Relaxed structures from a DFT study of interstitial H near the interface of amorphous HfO2 on amorphous Al2O3

They can include metastable forms and reference structures, such as a clean host or a free molecule. Learned potentials proposed many of the starting structures, and made any amorphous part.

A periodic cell (Al52HHf40O158, net moment 1 μB), relaxed in HSE06:
251
Lattice="11 0 0 0 11 0 0 0 23.3476" pbc="T T T"
Al 7.691 5.687 0.026
O 0.748 4.641 0.104
Hf 10.865 6.69 0.219
O 2.46 0.555 0.415
Hf 4.747 2.287 0.445
O 9.724 3.026 0.525
O 3.774 5.615 0.553
Hf 1.42 9.832 0.598
O 6.867 7.14 0.695
Hf 8.173 1.853 0.89
O 9.669 8.124 1.115
Hf 4.713 10.042 1.053
Hf 7.72 8.951 1.222
O 1.293 7.868 1.318
O 4.344 7.887 1.413
O 8.297 10.952 1.51
O 7.475 4.941 1.634
O 1.137 2.177 1.733
O 5.056 3.774 1.949
Hf 5.373 5.891 1.907
O 4.507 1.109 2.023
O 10.177 5.714 1.975
Hf 0.095 3.92 2.177
O 3.039 9.964 2.293
O 0.521 10.211 2.363
O 6.105 9.789 2.459
O 7.155 1.868 2.686
Hf 2.431 0.917 2.782
Hf 10.648 8.455 2.991
O 1.621 4.586 3.111
Hf 2.896 8.039 3.107
O 8.434 9.114 3.245
Hf 8.441 5.325 3.351
O 3.913 6.327 3.377
O 9.591 3.563 3.52
O 6.648 6.535 3.516
Hf 7.407 10.982 3.564
Hf 5.411 2.723 3.685
O 1.185 7.391 3.856
O 3.605 1.898 4.147
O 9.464 7.009 4.128
O 7.131 4.014 4.372
O 9.101 0.677 4.461
O 1.398 0.935 4.48
O 4.593 4.287 4.643
Hf 2.688 5.163 4.675
Hf 7.601 7.966 4.809
O 3.481 8.849 4.762
O 10.751 9.216 4.908
O 6.562 1.559 5.112
Hf 8.508 2.587 5.057
O 6.816 9.883 5.316
Hf 10.863 0.12 5.434
O 1.991 3.508 5.591
Hf 5.776 5.611 5.667
O 7.81 6.054 5.738
O 5.843 7.642 5.855
O 10.087 5.024 6.021
Hf 10.624 7.203 5.978
O 4.288 0.302 6.1
Hf 2.713 1.643 6.143
O 1.374 6.013 6.075
O 10.368 2.135 6.192
Hf 4.743 9.316 6.155
O 8.79 8.431 6.331
O 3.855 5.996 6.432
O 1.479 0.024 6.818
O 8.137 3.171 6.921
O 4.431 2.842 7.026
Hf 0.651 4.112 6.988
Hf 5.728 1.265 7.226
O 0.992 8.236 7.25
O 9.936 10.642 7.329
Hf 7.933 9.843 7.413
O 7.779 0.831 7.518
O 6.319 5.036 7.525
Hf 8.509 5.11 7.457
Hf 2.552 6.944 7.7
O 1.649 2.42 7.835
O 9.816 6.769 7.845
O 3.725 8.7 7.841
O 5.889 10.169 7.829
Hf 9.479 1.789 8.069
Hf 0.662 9.948 8.328
O 10.109 3.811 8.409
O 1.566 5.281 8.397
O 3.893 0.816 8.697
Hf 4.958 4.041 8.667
O 6.056 2.346 8.971
O 8.349 9.164 9.233
O 0.009 0.794 9.349
O 4.154 5.893 9.312
O 8.392 5.477 9.504
Hf 4.299 9.946 9.453
Hf 2.226 1.664 9.627
O 3.24 3.498 9.688
O 2.133 10.334 9.728
Hf 9.457 7.316 9.786
O 2.234 7.283 9.908
O 0.005 8.683 9.868
O 8.924 2.177 9.977
O 5.78 8.45 10.027
Hf 2.218 5.196 10.285
Hf 9.597 4.058 10.505
O 5.828 10.923 10.513
O 0.821 3.758 10.554
O 5.623 3.975 10.801
Hf 5.568 1.874 10.897
Hf 4.539 7.134 10.881
O 10.528 6.031 10.983
Hf 7.285 9.569 10.993
O 3.617 8.937 11.236
Hf 10.196 0.851 11.281
O 3.687 1.487 11.275
Hf 1.51 8.874 11.324
O 8.403 7.848 11.442
O 1.27 1.429 11.595
O 8.259 0.255 11.723
O 8.244 4.413 12.026
Al 6.521 4.745 12.05
O 3.213 5.935 12.005
O 6.153 6.482 12.01
O 10.165 2.705 12.108
O 10.981 10.096 12.078
Al 0.867 3.162 12.229
Al 2.717 1.184 12.749
O 6.455 2.034 12.701
Al 10.738 6.252 12.741
O 1.105 7.428 12.807
Al 7.51 7.314 12.93
O 6.876 9.065 12.951
O 0.644 4.763 13.092
O 2.111 10.435 13.223
Al 8.103 1.279 13.302
O 2.217 2.881 13.375
O 9.061 6.303 13.542
Al 2.714 6.582 13.615
O 4.223 0.618 13.668
O 9.816 0.705 13.652
O 6.573 4.564 13.835
Al 0.321 10.635 13.849
Al 8.361 4.498 13.943
O 3.515 8.162 13.994
Al 5.623 1.492 14.198
O 8.607 2.763 14.272
Al 3.558 9.987 14.266
O 7.016 0.41 14.503
O 4.358 5.829 14.479
Al 6.82 9.639 14.629
Al 1.5 4.055 14.674
O 6.737 7.289 14.708
O 0.838 1.156 14.893
Al 10.193 2.072 14.894
Al 4.874 7.496 15.003
Al 5.376 4.57 15.107
O 1.928 5.806 15.065
O 10.789 9.59 15.178
O 10.805 3.768 15.315
O 5.161 9.463 15.27
O 5.227 2.765 15.375
O 8.204 9.124 15.61
O 8.397 5.146 15.785
O 3.041 10.767 15.789
Al 8.178 7.247 15.864
Al 2.165 1.309 16.039
O 2.374 3.16 15.99
O 9.951 7.029 16.177
O 9.604 1.165 16.301
Al 9.3 10.368 16.317
Al 10.202 5.119 16.411
Al 0.022 8.409 16.466
O 4.29 7.316 16.668
Al 2.227 6.212 16.797
O 5.838 4.815 16.864
Al 4.328 10.284 17
O 1.591 7.885 17.14
Al 5.484 2.374 17.151
O 5.277 0.702 17.305
Al 7.622 4.567 17.318
O 0.675 5.456 17.331
O 7.235 2.771 17.396
O 7.318 7.099 17.458
Al 8.503 1.579 17.58
O 10.353 9.681 17.598
O 8.011 10.902 17.608
O 2.438 1.525 17.752
Al 2.514 3.358 17.782
Al 5.59 7.586 17.793
O 9.549 4.232 17.899
O 3.155 5.151 17.882
O 5.511 9.305 18.021
O 2.944 10.076 18.222
O 4.371 3.139 18.384
Al 4.867 4.935 18.419
Al 2.087 8.663 18.649
Al 6.876 10.181 18.698
O 1.13 3.519 18.94
Al 0.092 4.997 18.992
O 7.595 5.015 19.063
O 5.295 6.534 19.148
O 9.169 1.896 19.167
O 9.708 6.676 19.247
Al 7.963 6.866 19.215
Al 10.677 10.375 19.204
Al 2.659 0.537 19.263
O 7.666 8.773 19.483
O 0.83 0.625 19.59
Al 8.804 3.715 19.576
O 0.617 8.932 19.621
O 1.086 6.202 19.954
O 3.005 7.971 19.955
O 6.734 0.386 20.071
Al 0.95 2.315 20.221
O 5.328 4.395 20.249
Al 10.89 7.444 20.215
O 2.709 2.051 20.302
Al 3.924 3.264 20.47
O 10.241 4.161 20.54
O 9.47 10.567 20.469
O 3.74 10.731 20.549
Al 8.332 1.105 20.581
Al 2.636 6.4 20.793
O 7.88 2.907 20.892
Al 5.699 6.044 20.952
O 7.25 6.915 20.958
Al 3.922 8.988 21.115
Al 5.302 0.306 21.232
O 2.965 4.659 21.164
Al 7.158 8.648 21.174
O 5.617 9.397 21.345
O 5.046 2.248 21.454
Al 6.418 3.436 21.624
O 4.351 7.013 21.676
O 10.485 7.934 21.847
O 0.512 2.453 21.964
Al 9.842 9.617 21.955
O 8.279 0.865 22.377
Al 10.349 3.905 22.378
O 6.375 5.044 22.368
O 1.939 6.615 22.481
O 8.175 9.281 22.476
H 8.052 10.932 22.566
O 9.343 5.476 22.748
O 3.206 9.063 22.822
O 0.028 10.473 22.815
Al 2.517 4.797 22.937
O 5.288 0.381 23.025
Al 1.552 1.996 23.337
O 6.653 2.736 23.332
O 2.965 3.087 23.25
Al 3.486 7.284 23.282

A periodic cell (Al52HHf40O158, charge -1), relaxed in HSE06:
251
Lattice="11 0 0 0 11 0 0 0 23.3476" pbc="T T T"
O 0.756 4.623 0.12
Al 7.695 5.603 0.08
H 6.077 9.166 0.145
Hf 10.871 6.663 0.215
O 2.432 0.486 0.405
Hf 4.757 2.277 0.432
O 3.848 5.57 0.545
Hf 1.36 9.774 0.538
O 9.751 2.987 0.577
Hf 8.195 1.784 0.805
O 6.883 7.048 0.771
Hf 4.66 10.044 1.057
O 9.618 8.028 1.186
Hf 7.722 8.906 1.153
O 1.24 7.848 1.388
O 4.319 7.858 1.456
O 8.35 10.895 1.461
O 1.149 2.144 1.725
O 7.444 4.854 1.68
O 5.055 3.727 1.949
Hf 5.387 5.848 1.934
O 4.456 1.084 1.998
O 10.113 5.612 2.034
Hf 0.074 3.87 2.197
O 2.989 9.921 2.292
O 0.478 10.202 2.31
O 6.111 9.797 2.402
O 7.111 1.786 2.625
Hf 2.405 0.873 2.759
Hf 10.628 8.445 2.974
O 1.621 4.562 3.11
Hf 2.863 8.001 3.109
O 8.41 9.085 3.23
Hf 8.459 5.278 3.365
O 3.895 6.298 3.394
Hf 7.414 10.945 3.53
O 9.592 3.505 3.57
O 6.634 6.482 3.561
Hf 5.409 2.672 3.671
O 1.152 7.38 3.917
O 3.602 1.849 4.143
O 9.462 6.998 4.134
O 7.123 3.956 4.381
O 9.097 0.648 4.454
O 1.385 0.91 4.47
O 4.596 4.249 4.627
Hf 2.693 5.122 4.665
Hf 7.61 7.936 4.802
O 3.496 8.821 4.753
O 10.738 9.213 4.905
O 6.559 1.52 5.107
Hf 8.494 2.546 5.074
O 6.803 9.852 5.291
Hf 10.855 0.108 5.432
O 1.984 3.474 5.586
Hf 5.79 5.579 5.643
O 7.827 6.011 5.724
Hf 10.666 7.195 5.94
O 5.86 7.609 5.878
O 10.116 5.017 6.02
O 4.287 0.276 6.112
Hf 2.712 1.614 6.123
O 1.403 5.987 6.084
Hf 4.76 9.29 6.139
O 10.37 2.108 6.202
O 8.79 8.406 6.33
O 3.877 5.946 6.447
O 1.484 0.01 6.812
O 8.153 3.162 6.935
O 4.437 2.824 7.013
Hf 0.668 4.101 6.993
Hf 5.733 1.248 7.216
O 1.021 8.224 7.242
O 9.944 10.62 7.336
Hf 8.532 5.106 7.445
Hf 7.942 9.825 7.399
O 7.79 0.818 7.488
O 6.34 5.02 7.516
Hf 2.58 6.922 7.695
O 1.664 2.404 7.837
O 9.844 6.763 7.836
O 3.745 8.683 7.838
O 5.902 10.157 7.823
Hf 9.485 1.776 8.07
Hf 0.675 9.93 8.319
O 10.127 3.799 8.409
O 1.578 5.273 8.406
Hf 4.969 4.036 8.638
O 3.914 0.813 8.71
O 6.067 2.342 8.955
O 8.361 9.159 9.224
O 4.165 5.885 9.303
O 0.016 0.783 9.351
Hf 4.313 9.939 9.442
O 8.406 5.476 9.495
Hf 2.235 1.654 9.626
O 3.259 3.487 9.689
O 2.144 10.329 9.719
Hf 9.472 7.311 9.769
O 2.261 7.276 9.915
O 0.023 8.674 9.868
O 8.931 2.174 9.976
O 5.791 8.449 10.022
Hf 2.239 5.185 10.287
Hf 9.61 4.058 10.495
O 5.84 10.924 10.507
O 0.836 3.753 10.55
O 5.639 3.978 10.783
Hf 5.564 1.878 10.88
Hf 4.541 7.136 10.869
O 10.541 6.027 10.972
Hf 7.298 9.571 10.982
O 3.63 8.942 11.232
Hf 10.204 0.852 11.28
O 3.691 1.481 11.283
Hf 1.523 8.879 11.325
O 8.414 7.848 11.429
O 1.274 1.429 11.597
O 8.267 0.258 11.715
O 8.257 4.42 12.013
Al 6.535 4.754 12.029
O 3.229 5.932 12.006
O 6.163 6.49 11.994
O 10.173 2.711 12.101
O 10.984 10.094 12.078
Al 0.874 3.165 12.226
O 6.449 2.039 12.686
Al 10.749 6.256 12.728
Al 2.717 1.191 12.756
O 1.116 7.43 12.796
Al 7.52 7.322 12.92
O 6.894 9.075 12.94
O 0.651 4.768 13.086
O 2.114 10.439 13.217
Al 8.103 1.292 13.29
O 2.224 2.892 13.369
O 9.076 6.312 13.524
O 9.819 0.716 13.641
Al 2.732 6.586 13.615
O 4.211 0.637 13.692
O 6.585 4.588 13.814
Al 8.37 4.516 13.932
Al 0.322 10.641 13.851
O 3.511 8.175 13.988
Al 5.62 1.51 14.197
O 8.612 2.777 14.255
Al 3.555 9.994 14.271
O 7.018 0.429 14.489
O 4.369 5.862 14.469
Al 6.828 9.66 14.617
Al 1.505 4.061 14.675
O 6.75 7.305 14.695
O 0.842 1.168 14.88
Al 10.195 2.085 14.885
Al 4.884 7.529 14.998
Al 5.391 4.606 15.089
O 1.939 5.812 15.06
O 5.167 9.475 15.241
O 10.795 9.609 15.19
O 5.226 2.812 15.338
O 10.806 3.783 15.31
O 8.208 9.15 15.605
O 8.4 5.171 15.762
O 3.009 10.739 15.796
Al 8.184 7.276 15.859
Al 2.161 1.303 16.044
O 2.373 3.156 15.985
O 9.953 7.056 16.176
O 9.603 1.184 16.291
Al 9.295 10.389 16.337
Al 10.204 5.146 16.405
Al 0.025 8.435 16.488
O 4.312 7.362 16.664
O 5.838 4.854 16.846
Al 2.218 6.234 16.797
Al 4.312 10.298 17.012
Al 5.473 2.41 17.113
O 5.233 0.745 17.198
O 1.596 7.908 17.152
O 7.224 2.805 17.344
Al 7.621 4.601 17.3
O 0.672 5.489 17.323
O 7.333 7.131 17.451
Al 8.489 1.617 17.557
O 10.346 9.699 17.616
O 7.994 10.941 17.596
O 2.42 1.527 17.755
Al 2.514 3.365 17.777
Al 5.606 7.625 17.797
O 9.541 4.293 17.882
O 3.155 5.167 17.857
O 5.536 9.352 18.015
O 2.941 10.081 18.248
O 4.37 3.16 18.356
Al 4.863 4.962 18.403
Al 2.072 8.667 18.686
Al 6.91 10.197 18.73
O 1.122 3.552 18.917
Al 0.105 5.055 19.001
O 7.591 5.061 19.04
O 9.145 1.994 19.124
O 5.29 6.559 19.132
Al 8.003 6.896 19.207
Al 10.661 10.367 19.248
Al 2.629 0.548 19.281
O 9.747 6.679 19.296
O 7.731 8.794 19.46
O 0.804 0.645 19.599
Al 8.809 3.781 19.561
O 0.605 8.937 19.653
O 6.711 0.471 20.039
O 1.118 6.23 19.957
O 3.011 7.981 19.981
Al 0.918 2.356 20.208
O 5.313 4.418 20.231
O 2.686 2.084 20.281
Al 10.902 7.461 20.325
O 9.382 10.695 20.382
Al 8.291 1.231 20.54
Al 3.908 3.284 20.467
O 10.263 4.147 20.543
O 3.705 10.754 20.578
O 7.83 2.987 20.835
Al 2.647 6.41 20.826
Al 5.729 6.062 20.93
O 7.265 6.935 20.925
Al 3.95 8.998 21.112
Al 5.295 0.315 21.209
O 2.967 4.662 21.179
Al 7.219 8.666 21.158
O 5.656 9.427 21.174
O 5.025 2.269 21.448
Al 6.389 3.462 21.608
O 4.402 7.029 21.673
O 0.513 2.444 21.967
O 10.636 7.772 21.983
Al 9.448 10.437 22.137
O 8.537 0.954 22.312
Al 10.354 3.879 22.405
O 6.384 5.055 22.358
O 2.021 6.587 22.54
O 8.225 9.224 22.476
O 9.323 5.389 22.789
O 3.241 9.042 22.83
O 0.012 10.539 22.785
O 5.256 0.375 23.005
Al 2.534 4.781 22.961
Al 1.551 1.949 23.327
O 6.669 2.705 23.281
O 2.962 3.052 23.252
Al 3.569 7.256 23.282

A periodic cell (Al104HHf80O316, charge +1), relaxed in HSE06:
501
Lattice="11 11 0 -11 11 0 0 0 23.3476" pbc="T T T"
Al -3.292 5.765 0.017
Al 3.299 7.145 0.02
Al 3.383 18.117 0.052
O 0.728 4.515 0.173
Hf 0.012 6.548 0.249
O 0.768 15.507 0.159
Hf 1.188 9.491 0.336
Hf 0.09 17.538 0.272
O -3.769 7.421 0.427
Hf 4.685 13.158 0.371
Hf -6.308 13.339 0.428
Hf 1.223 20.454 0.369
O -1.353 3.063 0.534
O 3.749 5.43 0.523
O 2.409 11.164 0.522
O -1.325 14.107 0.502
O 7.161 7.271 0.595
O -8.598 11.15 0.589
O 3.748 16.414 0.65
H -5.286 7.665 0.761
Hf 8.161 12.807 0.788
Hf -2.832 12.879 0.787
Hf -2.855 9.051 1.046
Hf 4.512 9.955 0.997
Hf -6.463 10.066 0.961
O -6.227 7.787 1.104
Hf 8.066 8.957 1.051
O -0.896 19.27 1.142
O 1.738 7.605 1.168
O -0.918 8.26 1.15
O 1.874 18.598 1.206
O 4.421 7.791 1.338
O -2.358 11.048 1.476
O 8.61 10.97 1.491
O -3.681 5.1 1.642
O -3.536 15.978 1.554
O 0.987 1.938 1.717
O 0.988 12.938 1.675
O 6.331 9.805 1.785
O -4.646 9.893 1.751
Hf 5.325 5.814 1.864
O 5.029 14.523 1.9
O -0.889 5.62 2.021
O 4.402 12.006 1.974
O -6.595 12.161 1.984
O -5.945 14.757 1.971
O -0.813 16.659 2.015
Hf 0.065 14.765 2.139
Hf 0.039 3.782 2.169
Hf 5.086 16.493 2.246
O 0.844 9.907 2.335
O 0.974 20.701 2.451
O 3.376 9.879 2.643
O 7.025 12.72 2.592
O -3.954 12.773 2.594
O -7.498 9.941 2.676
Hf 2.345 11.703 2.729
Hf -8.61 11.761 2.776
O 1.622 15.44 3.033
O 1.584 4.427 3.1
Hf 2.847 7.959 3.079
Hf -0.382 8.416 3.164
O 8.411 8.999 3.156
O -2.57 9.066 3.156
Hf -0.518 19.332 3.177
O 3.854 6.242 3.316
Hf -2.6 16.247 3.294
O 3.633 17.549 3.279
Hf 2.583 19.228 3.276
Hf -2.615 5.281 3.35
Hf -3.619 10.92 3.38
Hf 7.381 10.875 3.385
O -1.511 3.498 3.542
O -1.463 14.485 3.516
O -4.425 17.433 3.49
O -4.507 6.453 3.581
O 1.097 7.238 3.713
Hf -5.684 13.639 3.675
Hf 5.324 13.562 3.669
O 0.979 18.173 3.825
O -7.5 12.844 4.143
O 3.497 12.871 4.101
O -1.625 6.991 4.163
O 4.556 15.489 4.179
O -1.673 17.934 4.199
O 7.028 14.92 4.345
O -3.902 14.959 4.338
O 1.288 11.873 4.445
O -2.027 11.58 4.482
O 8.98 11.554 4.465
O -9.705 11.818 4.458
Hf 2.618 5.113 4.642
O -6.475 15.224 4.633
Hf 2.507 16.267 4.578
Hf -3.56 7.951 4.725
O -4.676 9.747 4.691
O 6.311 9.715 4.687
Hf 7.402 7.9 4.751
O 3.193 8.497 4.958
O -0.264 9.189 5.002
O -0.299 20.173 4.987
O -7.923 8.59 5.142
O -4.523 12.549 5.141
O 6.485 12.48 5.113
Hf -2.595 13.52 5.062
Hf 8.396 13.49 5.059
Hf -0.222 11.136 5.494
Hf 10.775 11.115 5.505
O 1.894 3.487 5.594
Hf -5.284 5.574 5.63
O 1.934 14.57 5.555
O -3.252 6.024 5.713
Hf -5.303 16.532 5.708
O -3.3 17.055 5.813
O -5.251 7.588 5.892
O 5.705 7.565 5.864
O 1.337 6.047 6.05
Hf 4.609 9.283 6.008
O -0.933 5.098 6.132
Hf -0.457 7.183 6.07
Hf -6.353 9.296 6.061
O -6.808 11.271 6.086
O 4.164 11.275 6.055
Hf -8.362 12.623 6.135
Hf 2.627 12.653 6.062
O -0.946 16.106 6.144
O 1.308 17.073 6.08
Hf -0.486 18.194 6.094
O -0.732 2.069 6.179
O -2.468 8.616 6.222
O 8.525 8.617 6.215
O -0.705 13.099 6.184
O 3.795 16.831 6.4
O 3.799 5.831 6.505
O 1.414 11.041 6.824
O -2.901 3.179 6.9
O -9.595 11.026 6.852
O 4.425 13.865 6.87
O -2.887 14.181 6.918
Hf 0.639 4.134 7.039
O -6.652 13.809 7.017
Hf 0.649 15.14 7.02
Hf -5.343 12.243 7.211
Hf 5.645 12.229 7.187
O 0.914 8.211 7.309
O 0.905 19.213 7.332
O -1.095 10.635 7.409
O 9.893 10.621 7.417
O -4.709 5.044 7.517
Hf -2.566 5.119 7.478
O -3.267 11.831 7.524
O 7.719 11.821 7.507
Hf -2.574 16.118 7.505
Hf -3.065 9.844 7.598
Hf 7.917 9.832 7.596
O -4.728 15.987 7.573
Hf 2.553 17.975 7.65
Hf 2.545 6.961 7.672
O -5.111 10.12 7.674
O 5.874 10.109 7.653
O 1.597 2.428 7.85
O -1.412 6.942 7.839
O 3.69 8.703 7.835
O 1.636 13.443 7.803
O -7.275 8.688 7.875
O -1.426 17.95 7.864
Hf -1.585 1.798 8.095
Hf -1.569 12.812 8.095
O -0.938 3.802 8.413
O 1.492 5.343 8.416
Hf 0.652 9.948 8.361
O -0.915 14.814 8.427
O 1.535 16.334 8.393
Hf 0.633 20.941 8.39
O 3.885 11.807 8.629
Hf 4.895 15.047 8.591
O -7.141 11.78 8.664
Hf -6.132 15.023 8.665
O 5.986 13.369 8.901
O -5.01 13.344 8.952
O 4.113 5.892 9.328
O 4.144 16.901 9.292
O -0.017 0.811 9.38
O -2.603 9.239 9.383
O 8.385 9.239 9.385
Hf 4.284 9.937 9.413
O 0.008 11.832 9.362
O -2.604 5.489 9.526
Hf -6.721 9.93 9.451
O -2.613 16.486 9.547
Hf -8.789 12.652 9.63
Hf 2.221 12.661 9.6
O 3.167 3.512 9.71
O 2.135 10.361 9.728
O 3.211 14.509 9.65
O -8.881 10.339 9.759
Hf -1.566 7.336 9.862
O 2.23 7.317 9.922
O 0 8.695 9.911
Hf -1.578 18.335 9.881
O 2.235 18.302 9.909
O -0.007 19.679 9.934
O -2.139 2.187 9.996
O -5.203 8.465 10.026
O 5.777 8.469 10.012
O -2.116 13.187 10
Hf 2.177 5.243 10.309
Hf 2.223 16.234 10.28
O -5.143 10.941 10.43
O 5.864 10.96 10.393
Hf -1.416 4.058 10.527
Hf -1.405 15.068 10.534
O 0.772 3.801 10.568
O 0.811 14.814 10.564
O -5.391 14.975 10.803
O 5.632 14.993 10.771
Hf -6.445 7.135 10.867
Hf 4.528 7.147 10.877
Hf -5.403 12.883 10.902
Hf 5.593 12.907 10.861
O -0.474 6.055 11.011
O -0.494 17.05 11.029
Hf -3.742 9.603 11.082
Hf 7.236 9.607 11.075
O -7.365 8.942 11.236
O 3.628 8.97 11.223
O 3.712 12.493 11.229
Hf -0.811 0.844 11.312
Hf -0.804 11.864 11.301
O -7.289 12.476 11.254
Hf 1.518 8.896 11.355
Hf 1.522 19.882 11.364
O -2.619 7.864 11.496
O -2.637 18.874 11.502
O 1.281 1.454 11.591
O 1.289 12.462 11.573
O -2.754 11.283 11.765
O 8.244 11.271 11.768
O -2.752 4.433 12.043
O 3.201 5.966 12.012
O -4.85 6.491 12.021
O 6.136 6.493 12.016
O -2.76 15.429 12.046
O 3.22 16.957 12.003
O -0.839 2.702 12.115
Al -4.481 4.747 12.052
O -0.014 10.127 12.097
O -0.819 13.72 12.111
Al -4.488 15.751 12.058
O -0.011 21.115 12.111
Al 0.864 3.179 12.233
Al 0.885 14.188 12.228
Al -8.266 12.21 12.743
Al 2.739 12.211 12.72
O -4.538 13.071 12.717
O 6.46 13.073 12.685
Al -0.259 6.272 12.771
O 1.107 7.453 12.824
Al -0.254 17.266 12.783
O 1.117 18.44 12.83
Al -3.509 7.317 12.979
O -4.154 9.082 13.005
O 6.818 9.086 12.997
Al -3.525 18.321 12.977
O 0.639 4.776 13.105
O 0.647 15.774 13.116
O -8.872 10.455 13.219
O 2.123 10.464 13.212
Al -2.887 12.324 13.334
Al 8.112 12.324 13.325
O 2.231 2.91 13.365
O 2.243 13.905 13.362
O -1.934 6.322 13.563
Al 2.734 6.61 13.636
O 4.243 11.644 13.637
O -1.937 17.329 13.566
Al 2.745 17.601 13.632
O -6.762 11.648 13.667
O -1.173 11.742 13.663
O 9.822 11.729 13.673
O -4.424 4.587 13.844
O -4.427 15.597 13.849
Al -10.662 10.665 13.877
Al 0.334 10.672 13.871
Al -2.635 4.534 13.97
O -7.467 8.193 14.005
O 3.529 8.201 13.995
Al -2.638 15.538 13.969
Al -5.378 12.539 14.214
Al 5.621 12.542 14.185
O -2.377 2.799 14.288
Al -7.43 10.016 14.274
Al 3.571 10.023 14.258
O -2.372 13.805 14.287
O 4.361 5.874 14.477
O -3.982 11.461 14.529
O 7.012 11.465 14.514
O 4.371 16.865 14.483
Al 1.508 4.081 14.682
O -4.252 7.297 14.743
O 6.747 7.302 14.735
Al -4.174 9.695 14.673
Al 6.827 9.7 14.665
Al 1.516 15.082 14.684
O 0.862 1.194 14.883
Al -0.787 2.108 14.905
O 0.856 12.195 14.89
Al -0.784 13.114 14.907
Al -6.112 7.529 15.025
Al 4.885 7.537 15.017
O 1.936 5.831 15.075
Al -5.624 15.619 15.121
Al 5.385 15.608 15.123
O 1.949 16.832 15.078
O -0.191 9.629 15.2
O -0.177 20.627 15.214
O -0.183 3.801 15.339
O -5.831 9.496 15.296
O 5.169 9.5 15.287
O -5.786 13.815 15.384
O 5.225 13.799 15.38
O -0.172 14.803 15.351
O -2.783 9.164 15.625
O 8.227 9.167 15.608
O -2.589 5.189 15.799
O -7.946 10.798 15.79
O 3.068 10.811 15.774
O -2.582 16.197 15.79
Al -2.804 7.289 15.894
Al -2.787 18.286 15.87
O 2.383 3.188 15.995
Al -8.819 12.336 16.044
Al 2.186 12.34 16.035
O 2.397 14.188 15.988
O -1.032 7.066 16.205
O -1.015 18.069 16.201
Al -1.689 10.408 16.345
Al 9.33 10.401 16.341
O -1.375 12.203 16.306
O 9.646 12.2 16.312
Al -0.774 5.167 16.436
Al -0.758 16.177 16.438
Al 0.041 8.445 16.491
Al 0.061 19.443 16.507
O -6.687 7.344 16.689
O 4.32 7.349 16.679
Al 2.237 6.241 16.813
Al 2.265 17.247 16.814
O -5.167 15.891 16.874
O 5.846 15.874 16.874
Al -6.655 10.309 17.004
Al 4.347 10.3 16.991
O 1.606 7.91 17.148
Al 5.505 13.395 17.15
Al -5.507 13.417 17.153
O 1.628 18.914 17.167
Al -3.373 4.647 17.335
O -5.718 11.744 17.303
O 5.297 11.724 17.323
Al -3.381 15.675 17.323
O 0.701 5.485 17.358
O 7.247 13.838 17.363
O -3.764 13.861 17.351
O 0.719 16.504 17.363
O -3.645 7.165 17.494
Al -2.507 12.656 17.545
O -3.628 18.149 17.471
O -0.653 9.694 17.618
O -2.993 10.976 17.604
O 8.023 10.968 17.591
Al 8.516 12.646 17.555
O -0.643 20.69 17.629
O 2.47 12.542 17.744
Al 2.512 3.384 17.786
Al -5.386 7.624 17.82
Al 5.632 7.62 17.797
O -8.538 12.544 17.754
Al 2.532 14.38 17.779
O -1.428 4.363 17.939
O 3.169 5.177 17.895
O -1.416 15.391 17.937
O 3.185 16.166 17.89
O -5.465 9.346 18.032
O 5.541 9.337 18.012
O -8.03 10.066 18.218
O 2.962 10.057 18.193
Al 4.879 4.996 18.439
O -6.612 14.175 18.408
O 4.398 14.157 18.399
Al 4.893 15.97 18.439
Al 2.11 8.65 18.68
Al -4.111 10.244 18.707
Al 6.89 10.239 18.675
Al 2.132 19.649 18.702
O 1.152 3.539 18.969
Al 0.132 5.043 19.041
O 1.17 14.546 18.959
Al 0.157 16.053 19.041
O -1.862 2.037 19.128
O -3.39 5.117 19.072
O -1.88 13.07 19.107
O -3.386 16.134 19.063
O -5.698 6.569 19.169
O 5.315 6.594 19.162
Al -0.304 10.38 19.213
Al 2.688 11.498 19.238
Al -0.294 21.366 19.229
Al -2.985 6.969 19.267
Al -8.317 11.507 19.255
Al -2.963 17.966 19.254
O -1.265 6.853 19.501
O -3.324 8.873 19.518
O 7.693 8.855 19.471
O -1.243 17.861 19.524
Al -2.193 3.824 19.587
O -10.139 11.623 19.576
O 0.865 11.625 19.553
Al -2.184 14.848 19.566
O 0.664 8.983 19.665
O 0.683 19.976 19.678
O 1.111 6.242 19.969
O 3.037 7.91 19.95
O 1.141 17.235 20
O 3.06 18.926 19.988
O -4.299 11.44 20.086
O 6.725 11.404 20.079
Al 0.999 2.3 20.219
Al 1.011 13.298 20.193
O -8.248 12.992 20.289
O 2.759 12.983 20.277
O 5.352 15.414 20.252
O -5.667 15.458 20.255
O -1.544 10.831 20.352
O 9.472 10.773 20.392
Al -7.035 14.226 20.375
Al 3.982 14.202 20.386
Al 0.005 7.548 20.45
O 3.772 10.629 20.53
Al -2.744 12.308 20.503
Al 8.279 12.261 20.521
O -0.745 15.229 20.545
Al 0.035 18.544 20.474
O -0.757 4.221 20.565
O -7.218 10.645 20.556
Al 2.679 6.302 20.789
O -3.183 14.057 20.828
Al 2.717 17.301 20.815
O 7.83 14.008 20.85
Al -5.256 6.071 20.958
Al 5.728 6.112 20.957
O -3.741 6.995 20.966
O -3.719 17.989 20.976
O 2.968 4.527 21.133
Al 3.976 8.872 21.134
Al -3.73 8.723 21.232
Al 7.276 8.725 21.172
Al -7.002 8.896 21.168
Al -5.717 11.33 21.242
Al 5.296 11.261 21.213
O 3.01 15.52 21.161
O 5.068 13.214 21.416
O -5.938 13.271 21.41
O 5.675 9.345 21.461
O -5.32 9.392 21.564
Al -4.623 14.517 21.614
Al 6.388 14.476 21.638
O -6.656 6.937 21.729
O 4.314 6.959 21.712
O 0.469 2.409 21.934
O 0.489 13.425 21.904
Al 9.579 10.627 22.132
Al -1.426 10.703 22.087
O 0.065 8.066 22.165
O 0.14 19.075 22.192
O 8.503 12 22.304
O -2.496 12.074 22.288
Al -0.607 14.885 22.34
Al -0.656 3.87 22.37
O -4.574 5.086 22.362
O 1.925 6.338 22.439
O 8.409 9.313 22.411
O -2.564 9.394 22.394
O -4.589 16.122 22.377
O 1.99 17.331 22.476
O -1.52 16.569 22.731
O -1.6 5.529 22.769
O -7.836 8.969 22.831
O 3.128 8.957 22.788
Al 2.48 4.561 22.9
O -10.903 10.931 22.933
O 0.102 10.967 22.864
Al 2.533 15.546 22.933
O 5.194 11.302 22.994
O -5.845 11.448 23.019
O 2.833 13.778 23.237
Al 1.328 1.545 23.317
Al 1.338 12.55 23.276
O 6.61 13.693 23.29
O -8.195 13.798 23.25
O -4.384 13.758 23.278
Al -3.211 16.744 23.303
